Relaxed structures: amorphous Ge40Sb20Te40

A learned potential made each cell by melting and quenching, and DFT then relaxed it at 0 K.

A cell of the glass, with its volume free (Ge40Sb20Te40), relaxed in r2SCAN+rVV10:
100
Lattice="14.464 0 0 0 14.464 0 0 0 14.464" pbc="T T T"
Te 3.281 6.673 0.359
Ge 10.579 1.024 0.453
Te 7.49 7.796 0.49
Sb 6.941 12.033 0.532
Te 11.912 8.186 0.617
Te 3.446 13.021 0.696
Te 5.999 4.181 0.785
Ge 3.963 2.566 0.897
Ge 13.485 5.934 0.879
Sb 9.708 11.261 0.891
Ge 0.502 1.128 0.978
Ge 5.54 9.396 1.432
Sb 12.64 2.309 1.641
Te 9.805 4.704 1.682
Sb 8.208 1.215 1.77
Ge 1.712 10.261 2.042
Ge 4.441 7.447 2.746
Te 14.015 11.788 2.721
Ge 11.769 6.498 2.752
Sb 9.004 8.308 2.893
Sb 8.474 12.978 2.871
Ge 5.784 5.366 3.139
Te 0.471 8.067 3.112
Ge 3.737 2.167 3.336
Sb 1.578 0.683 3.469
Te 5.563 0.33 3.565
Ge 8.258 5.775 3.625
Te 0.228 4.453 3.693
Te 12.332 0.753 3.985
Sb 6.994 10.062 4.041
Ge 12.767 9.834 4.284
Ge 2.602 7.478 4.481
Te 3.77 11.461 4.565
Ge 4.423 4.054 4.77
Sb 1.169 12.546 5.133
Ge 2.239 5.155 5.221
Te 10.959 11.989 5.217
Te 9.098 1.709 5.26
Sb 14.399 2.118 5.372
Ge 9.215 4.365 5.631
Ge 6.591 1.151 5.86
Te 6.028 8.128 5.942
Te 10.272 7.801 5.977
Ge 3.616 9.239 6.013
Sb 8.931 10.33 6.261
Te 0.04 10.123 6.401
Te 11.752 4.333 6.483
Te 6.833 13.076 6.674
Sb 5.491 3.338 7.198
Ge 12.864 12.183 7.234
Sb 7.676 5.239 7.624
Sb 10.847 0.45 7.696
Sb 1.696 4.576 7.753
Te 0.742 14.31 7.806
Sb 2.967 1.648 8.028
Te 13.933 6.85 8.055
Te 3.971 6.168 8.161
Ge 11.52 8.06 8.249
Te 3.439 10.631 8.38
Ge 8.496 13.874 8.608
Ge 11.065 2.964 8.663
Ge 11.797 10.474 8.775
Ge 6.24 10.681 8.972
Te 9.266 11.373 9.368
Sb 4.712 14.13 9.576
Ge 9.237 4.412 9.692
Sb 6.968 1.46 9.847
Te 13.561 2.818 9.752
Ge 0.54 8.318 10.007
Te 6.86 8.222 10.202
Te 12.09 13.755 10.249
Te 10.333 6.81 10.26
Ge 2.837 9.076 10.414
Te 2.655 2.89 10.601
Ge 12.982 5.407 10.747
Te 13.227 10.017 10.958
Sb 4.486 7.045 11.158
Te 5.983 11.948 11.416
Ge 3.431 0.65 11.716
Te 1.034 6.268 11.69
Ge 10.03 12.639 11.74
Te 1.123 13.821 11.748
Ge 8.188 0.035 11.872
Ge 13.244 1.126 11.912
Te 6.099 3.496 11.89
Ge 8.605 4.269 12.212
Te 10.091 1.905 12.369
Te 9.95 9.867 12.476
Ge 7.234 9.68 12.571
Sb 3.016 10.744 12.571
Te 12.334 4.515 13.341
Ge 4.617 8.712 13.501
Ge 10.11 6.214 13.739
Ge 4.581 0.608 13.96
Te 0.559 10.002 13.955
Ge 7.008 0.086 14.072
Ge 0.773 7.307 14.172
Te 11.557 13.138 14.214
Te 1.645 3.278 14.303
Ge 0.847 13.274 14.403

A cell of the glass, with its volume free (Ge40Sb20Te40), relaxed in r2SCAN+rVV10:
100
Lattice="14.5342 0 0 0 14.5342 0 0 0 14.5342" pbc="T T T"
Te 1.17 3.556 0.137
Sb 2.691 9.292 0.079
Ge 1.796 11.749 0.434
Te 5.269 3.132 0.626
Ge 13.408 6.782 0.581
Te 6.982 8.533 0.605
Sb 8.114 3.933 0.688
Sb 3.565 13.662 0.771
Te 11.306 3.336 0.857
Sb 7.839 11.972 0.996
Ge 7.938 0.052 1.547
Ge 12.817 10.984 1.519
Ge 5.274 11.854 1.754
Te 14.011 0.422 2.035
Ge 13.44 4.641 1.967
Sb 4.719 9.233 2.113
Te 14.25 8.767 2.166
Te 10.448 9.629 2.258
Ge 5.687 0.936 2.507
Sb 0.371 12.344 2.619
Sb 10.124 0.713 3.028
Te 2.01 5.904 3.085
Ge 8.032 8.644 3.063
Sb 2.856 1.682 3.201
Sb 8.963 3.328 3.387
Te 11.404 6.089 3.512
Sb 4.258 4.165 3.749
Te 6.966 6.342 3.782
Sb 9.784 11.932 3.834
Ge 0.549 3.45 3.889
Te 5.738 12.878 4.128
Ge 12.246 8.574 4.212
Te 6.645 2.28 4.588
Te 2.599 9.872 4.59
Te 12.589 2.481 4.786
Sb 7.606 10.471 5.144
Ge 2.054 7.408 5.304
Ge 2.982 12.633 5.546
Ge 11.794 4.766 5.736
Te 11.858 11.404 5.69
Te 9.369 0.218 5.793
Te 3.021 0.8 5.889
Sb 14.003 0.124 6.257
Te 14.247 7.945 6.343
Te 9.647 8.546 6.298
Ge 4.748 9.593 6.276
Sb 7.759 6.447 6.538
Te 1.223 4.04 6.624
Te 9.521 4.265 6.87
Ge 11.52 13.728 6.915
Ge 13.638 5.551 7.199
Te 0.558 12.128 7.233
Te 3.884 7.179 7.341
Te 4.99 3.657 7.532
Te 4.419 11.892 7.805
Ge 0.391 1.847 8.167
Sb 5.132 0.994 8.471
Te 8.183 12.106 8.8
Ge 2.209 12.729 9.168
Ge 10.594 12.911 9.152
Ge 2.525 0.711 9.337
Te 12.709 2.938 9.279
Ge 9.283 9.643 9.375
Te 11.9 10.666 9.444
Te 0.757 9.171 9.578
Ge 13.452 5.478 9.658
Ge 2.57 7.321 9.719
Te 6.464 8.425 9.722
Ge 7.625 5.931 9.824
Te 10.859 6.46 9.818
Te 8.592 2.439 9.968
Sb 5.089 4.708 10.136
Sb 1.822 4.779 10.213
Te 13.686 14.165 10.356
Ge 6.072 2.274 10.746
Ge 1.798 11.081 11.068
Ge 11.195 14.242 11.202
Ge 4.372 8.073 11.267
Te 5.562 12.027 11.539
Sb 2.625 1.218 11.961
Ge 11.801 9.33 12.011
Ge 9.963 1.722 12.079
Ge 10.539 5.642 12.312
Te 9.131 9.784 12.266
Ge 3.747 10.204 12.316
Te 7.931 5.816 12.484
Sb 12.056 3.362 12.611
Ge 0.45 14.396 12.626
Sb 8.407 12.489 12.74
Ge 1.833 5.375 12.845
Te 14.502 7.194 12.804
Ge 0.446 11.997 12.941
Ge 4.556 14.117 12.906
Ge 6.128 1.487 13.094
Te 4.373 6.278 13.228
Ge 12.777 11.092 13.551
Te 11.247 13.278 13.712
Ge 13.767 1.43 14.103
Ge 8.376 1.474 14.058
Te 10.979 7.398 14.332

A cell of the glass, with its volume free (Ge40Sb20Te40), relaxed in r2SCAN+rVV10:
100
Lattice="14.4682 0 0 0 14.4682 0 0 0 14.4682" pbc="T T T"
Ge 1.416 0.191 0.01
Ge 11.964 7.903 0.104
Te 7.265 11.159 0.147
Te 0.343 11.393 0.514
Ge 11.854 3.93 0.628
Te 3.886 1.437 0.759
Ge 5.39 13.294 0.816
Te 10.165 0.271 0.922
Sb 9.428 8.3 0.921
Ge 11.37 12.429 1.115
Te 5.144 7.647 1.219
Sb 7.225 3.89 1.487
Te 14.32 1.093 1.983
Sb 14.136 4.541 1.973
Ge 9.89 4.053 2.123
Sb 1.33 8.936 2.092
Ge 5.926 9.958 2.126
Sb 13.313 7.417 2.363
Te 3.772 11.415 2.417
Sb 9.77 10.8 2.523
Ge 5.713 1.981 2.696
Sb 13.541 12.601 2.697
Te 7.125 14.228 2.79
Te 3.457 4.645 2.864
Sb 9.8 6.522 3.163
Ge 3.295 7.244 3.192
Sb 6.956 5.915 3.52
Sb 12.17 10.123 4.014
Te 10.342 2.51 4.174
Te 7.469 9.336 4.281
Te 2.538 0.239 4.505
Te 1.026 10.205 4.679
Sb 4.857 12.961 4.671
Ge 4.451 1.945 4.878
Te 14.173 2.675 5.297
Sb 0.367 6.606 5.285
Ge 3.584 4.142 5.462
Te 4.479 7.726 5.623
Te 9.362 13.069 5.556
Ge 11.866 3.889 5.829
Sb 10.453 8.213 5.913
Te 7.507 4.586 6.098
Sb 7.207 11.426 6.163
Ge 11.524 11.706 6.203
Ge 12.395 6.361 6.329
Te 12.9 14.042 6.251
Te 6.243 0.869 6.407
Ge 1.279 4.384 6.433
Ge 5.06 5.47 6.993
Sb 1.851 8.421 6.952
Te 3.7 11.583 6.998
Ge 0.969 12.402 7.143
Ge 8.988 6.457 7.466
Ge 4.076 14.186 7.852
Te 10.849 2.791 8.05
Sb 10.982 10.075 8.348
Sb 13.458 1.244 8.498
Ge 8.077 10.197 8.535
Te 14.367 10.266 8.59
Te 7.115 7.772 8.765
Te 12.731 6.24 8.884
Ge 1.183 4.262 8.964
Te 3.526 2.838 9.199
Te 8.135 0.058 9.305
Ge 10.255 5.189 9.283
Ge 10.286 12.678 9.432
Te 1.548 13.917 9.401
Te 2.295 6.57 9.553
Ge 5.721 13.465 9.676
Te 7.396 3.497 9.777
Ge 5.121 5.044 9.823
Te 4.059 9.666 9.811
Ge 6.305 11.135 10.276
Ge 11.964 14.387 10.302
Sb 1.613 11.298 10.825
Ge 0.138 7.835 11.023
Te 14.179 3.199 11.216
Te 10.408 8.702 11.355
Te 10.664 1.905 11.632
Ge 4.936 0.13 11.745
Ge 10.155 6.091 11.717
Ge 3.556 2.253 11.835
Ge 8.809 0.074 11.914
Te 9.661 12.042 11.997
Te 13.697 13.296 11.984
Ge 4.416 8.232 12.183
Ge 14.125 5.656 12.362
Ge 7.486 3.791 12.525
Ge 12.732 9.243 12.594
Ge 5.512 10.549 12.638
Te 4.831 4.393 12.669
Te 7.812 6.47 12.718
Te 3.67 12.542 12.903
Te 1.864 8.768 12.981
Ge 1.406 2.507 13.201
Ge 11.896 5.706 13.433
Ge 12.192 11.588 13.367
Te 6.81 0.69 13.48
Sb 12.423 1.499 14.156
Sb 1.483 5.047 14.245

A cell of the glass, with its volume free (Ge40Sb20Te40), relaxed in r2SCAN+rVV10:
100
Lattice="14.5762 0 0 0 14.5762 0 0 0 14.5762" pbc="T T T"
Te 9.068 0.514 0.22
Te 2.642 1.568 0.226
Ge 3.52 4.166 0.244
Ge 14.244 9.603 0.498
Ge 12.977 0.35 0.601
Te 10.508 7.076 0.916
Te 0.504 13.436 0.915
Te 13.217 2.933 1.056
Te 14.273 6.884 1.075
Te 6.115 3.676 1.163
Te 10.896 11.467 1.264
Te 4.888 11.594 1.339
Ge 6.938 6.17 1.459
Ge 10.948 14.002 1.634
Te 4.615 7.363 1.692
Ge 7.518 12.396 1.718
Sb 4.775 0.373 2.091
Ge 1.037 1.991 2.398
Te 2.401 4.389 2.787
Ge 12.857 10.417 2.778
Te 2.035 9.604 3.12
Ge 4.701 9.62 3.12
Ge 14.157 12.518 3.183
Te 9.516 3.937 3.287
Ge 8.451 6.384 3.492
Te 8.126 10.42 3.58
Te 7.274 14.454 3.59
Sb 4.506 2.734 3.829
Sb 10.45 0.113 4.139
Ge 3.497 13.633 4.181
Sb 13.1 6.772 4.304
Ge 1.678 11.883 4.291
Sb 10.703 8.379 4.606
Te 13.272 14.46 4.691
Te 2.147 1.218 4.896
Ge 9.809 12.127 4.917
Sb 11.756 4.268 5.009
Te 6.348 5.837 5.273
Ge 6.016 10.249 5.309
Te 12.021 10.78 5.451
Te 5.286 13.399 6.148
Te 3.507 7.989 6.15
Sb 8.088 3.524 6.256
Ge 7.071 8.112 6.447
Sb 2.504 5.388 6.535
Te 0.779 11.416 6.732
Ge 10.089 5.265 6.934
Sb 14.527 6.797 6.851
Ge 9.514 7.682 6.89
Te 10.248 1.64 7.168
Te 14.113 2.815 7.256
Te 8.743 12.054 7.276
Ge 1.497 9.006 7.556
Sb 5.606 2.545 7.697
Sb 4.071 11.771 8.21
Te 12.759 13.602 8.503
Te 2.447 1.273 8.556
Ge 13.654 4.991 8.628
Ge 10.012 13.883 8.834
Te 6.993 0.516 9.052
Ge 11.231 4.957 9.113
Sb 6.358 8.258 9.075
Te 12.688 9.738 9.078
Ge 3.089 5.459 9.169
Sb 9.961 8.958 9.256
Ge 13.109 1.504 9.366
Ge 10.837 2.581 9.617
Sb 7.453 5.504 9.619
Sb 6.515 11.189 9.676
Ge 5.133 4.122 9.784
Ge 3.831 7.724 9.902
Ge 3.435 13.782 9.918
Ge 0.903 5.147 10.265
Sb 1.718 9.442 10.301
Ge 0.738 1.294 10.547
Ge 10.74 6.811 10.69
Ge 5.307 0.386 11.051
Ge 8.832 2.092 11.069
Sb 12.711 11.852 11.069
Ge 0.578 7.255 11.441
Te 9.844 12.207 11.457
Te 1.492 13.611 11.668
Sb 4.708 11.434 11.876
Te 5.102 2.797 12.048
Ge 8.794 5.914 11.985
Ge 12.756 7.496 12.005
Te 0.997 3.409 12.202
Te 4.73 6.955 12.247
Ge 9.961 0.15 12.349
Te 12.64 0.242 12.593
Te 6.325 13.485 12.932
Sb 12.33 3.632 12.95
Te 12.209 9.712 13.217
Te 9.398 3.691 13.299
Te 1.984 9.86 13.55
Sb 2.16 6.989 13.641
Te 7.918 9.645 13.729
Ge 5.188 9.509 13.868
Ge 12.406 6.115 13.979
Ge 8.247 7.138 14.1

A cell of the glass, with its volume free (Ge40Sb20Te40), relaxed in r2SCAN+rVV10:
100
Lattice="14.598 0 0 0 14.598 0 0 0 14.598" pbc="T T T"
Sb 5.941 1.391 0.384
Te 14.083 7.993 0.422
Sb 0.921 14.107 0.356
Sb 8.576 4.269 0.529
Sb 14.516 11.063 0.455
Te 4.819 5.574 0.58
Ge 5.173 9.561 0.571
Ge 1.838 6.813 1.11
Sb 3.285 1.999 1.395
Sb 12.606 4.534 1.445
Sb 7.307 6.677 1.58
Te 5.608 12.014 1.695
Ge 3.343 8.673 2.039
Te 12.153 11.04 2.027
Te 10.003 7.93 2.239
Ge 8.348 12.192 2.219
Te 11.536 0.285 2.256
Ge 14.167 0.688 2.392
Ge 4.318 4.163 2.659
Sb 1.894 10.923 2.68
Ge 12.847 8.552 2.947
Sb 0.144 3.384 2.987
Ge 0.848 6.264 3.408
Ge 8.19 9.663 3.365
Te 10.639 3.741 3.451
Te 8.123 14.589 3.634
Te 3.316 0.42 3.706
Te 6.527 3.334 3.817
Ge 11.858 12.876 4.142
Ge 3.104 5.637 4.225
Ge 4.352 7.761 4.151
Ge 10.183 6.235 4.309
Te 0.505 9.25 4.479
Te 14.387 13.917 4.626
Ge 6.78 8.044 4.791
Ge 4.701 2.095 5.155
Sb 12.994 3.398 5.241
Te 10.028 10.33 5.237
Ge 12.132 0.779 5.401
Ge 6.125 11.611 5.357
Te 3.471 11.772 5.523
Te 12.222 6.922 5.697
Ge 3.331 3.986 6.026
Te 8.226 6.191 6.029
Ge 8.809 14.026 6.102
Sb 3.298 9.07 6.259
Te 1.164 2.591 6.659
Te 6.15 9.427 7.073
Te 9.369 1.802 7.234
Ge 10.396 8.369 7.234
Ge 10.443 12.322 7.163
Ge 5.381 1.208 7.295
Te 6.56 13.452 7.424
Te 0.635 6.535 7.718
Te 12.81 9.808 7.893
Te 0.967 12.922 7.887
Te 12.93 1.018 8.073
Te 4.423 5 8.226
Sb 6.909 3.116 8.428
Ge 0.682 4.156 8.767
Ge 10.624 14.537 8.936
Te 9.048 11.011 9.131
Sb 3.493 0.953 9.193
Te 11.431 6.048 9.299
Ge 13.544 7.711 9.419
Te 2.745 8.818 9.707
Ge 1.937 11.337 9.66
Ge 2.846 3.504 9.822
Ge 13.813 13.599 9.769
Te 7.632 7.53 10.117
Sb 11.672 11.241 10.143
Sb 13.171 3.372 10.219
Te 4.281 12.487 10.366
Ge 5.765 1.687 10.542
Te 7.699 14.493 10.826
Te 0.559 1.261 11.098
Te 9.126 3.599 11.243
Sb 4.912 9.846 11.215
Ge 9.99 6.976 11.432
Te 11.293 0.315 11.57
Te 0.174 11.352 11.61
Ge 14.222 8.504 11.856
Te 14.417 5.406 11.981
Te 3.863 6.611 11.974
Ge 3.359 4.032 12.221
Te 11.53 9.185 12.189
Ge 6.499 6.865 12.398
Ge 5.424 2.783 12.723
Sb 7.23 12.298 12.696
Ge 9.097 1.212 12.833
Ge 7.164 4.507 12.893
Ge 3.049 13.095 12.991
Sb 10.824 4.814 13.257
Te 3.178 10.389 13.536
Ge 14.587 1.676 13.619
Sb 1.313 4.082 14.028
Ge 7.339 8.568 14.136
Ge 5.293 13.521 14.103
Sb 11.984 2.25 14.294
Te 9.347 12.911 14.381

A cell of the glass, with its volume free (Ge40Sb20Te40), relaxed in r2SCAN+rVV10:
100
Lattice="14.6261 0 0 0 14.6261 0 0 0 14.6261" pbc="T T T"
Ge 9.551 2.499 0.04
Te 12.208 2.348 0.057
Te 1.232 4.063 0.309
Ge 14.134 13.738 0.499
Ge 4.253 13.963 0.511
Te 1.123 11.557 0.597
Ge 10.889 8.225 0.715
Sb 4.806 2.868 0.799
Te 6.871 13.617 1.009
Ge 12.839 4.917 1.096
Sb 3.827 6.472 1.082
Ge 13.567 10.409 1.393
Te 10.133 5.699 1.486
Te 5.311 8.895 1.718
Ge 6.655 1.331 2.028
Te 6.376 4.877 2.148
Te 13.206 7.953 2.196
Ge 8.974 2.012 2.507
Te 9.267 9.67 2.546
Te 10.455 14.494 2.675
Te 0.095 1.016 2.901
Ge 7.52 7.571 2.92
Te 12.4 11.881 3.15
Te 2.712 6.282 3.666
Ge 12.274 1.277 3.932
Te 6.127 11.462 3.944
Te 4.805 1.493 3.969
Ge 11.913 3.751 3.991
Te 1.895 10.674 4.043
Ge 4.393 9.312 4.273
Ge 11.344 9.437 4.294
Sb 3.826 13.35 4.301
Ge 5.024 5.11 4.626
Te 9.32 3.44 4.724
Ge 14.58 13.262 4.881
Sb 1.391 2.613 4.986
Te 6.52 7.39 5.535
Te 10.69 6.833 5.595
Te 14.388 7.661 5.933
Sb 7.692 14.595 5.866
Te 10.099 11.145 6.121
Te 13.562 3.756 6.175
Te 12.377 14.465 6.186
Te 1.813 0.213 6.408
Ge 1.231 9.747 6.378
Sb 5.565 12.654 6.52
Sb 6.18 2.359 6.687
Ge 8.501 6.118 6.984
Te 14.354 11.665 7.383
Te 3.107 4.16 7.578
Ge 11.984 10.476 7.809
Ge 13.027 1.767 7.924
Sb 12.279 7.779 7.874
Te 3.268 9.163 7.938
Sb 7.598 10.496 7.925
Sb 4.668 0.465 8.307
Ge 8.755 14.472 8.298
Sb 1.453 6.524 8.714
Sb 10.268 2.056 8.815
Sb 9.091 8.176 8.924
Ge 0.524 1.447 9.344
Ge 3.003 2.289 9.403
Te 7.317 3.244 9.385
Ge 8.991 12.271 9.366
Ge 6.934 0.691 9.738
Te 13.8 5.012 9.681
Sb 2.267 12.499 9.662
Ge 11.203 11.478 9.953
Te 5.591 10.958 10.127
Te 14.452 8.616 10.247
Ge 2.065 9.907 10.261
Te 7.267 6.746 10.449
Ge 0.152 13.948 10.533
Te 3.383 6.21 10.797
Ge 12.376 13.439 10.973
Ge 10.919 0.886 11.165
Ge 14.474 2.953 11.157
Ge 7.531 12.148 11.385
Sb 10.615 9.364 11.521
Sb 10.981 5.151 11.663
Ge 3.823 2.485 11.817
Ge 3.355 13.253 12.001
Ge 7.036 14.48 12.023
Ge 12.211 2.768 12.083
Sb 3.682 8.72 12.133
Ge 4.797 0.415 12.804
Ge 0.892 5.833 12.782
Ge 1.588 2.551 12.868
Te 7.092 7.96 12.949
Ge 9.196 0.584 12.987
Te 5.432 4.199 12.965
Sb 1.109 14.519 13.001
Sb 8.527 10.471 13.202
Te 12.782 6.428 13.419
Te 12.786 10.19 13.384
Ge 12.546 12.806 13.35
Sb 8.867 4.903 13.699
Te 4.303 11.574 13.761
Te 1.682 8.047 14.209
Te 10.058 13 14.157
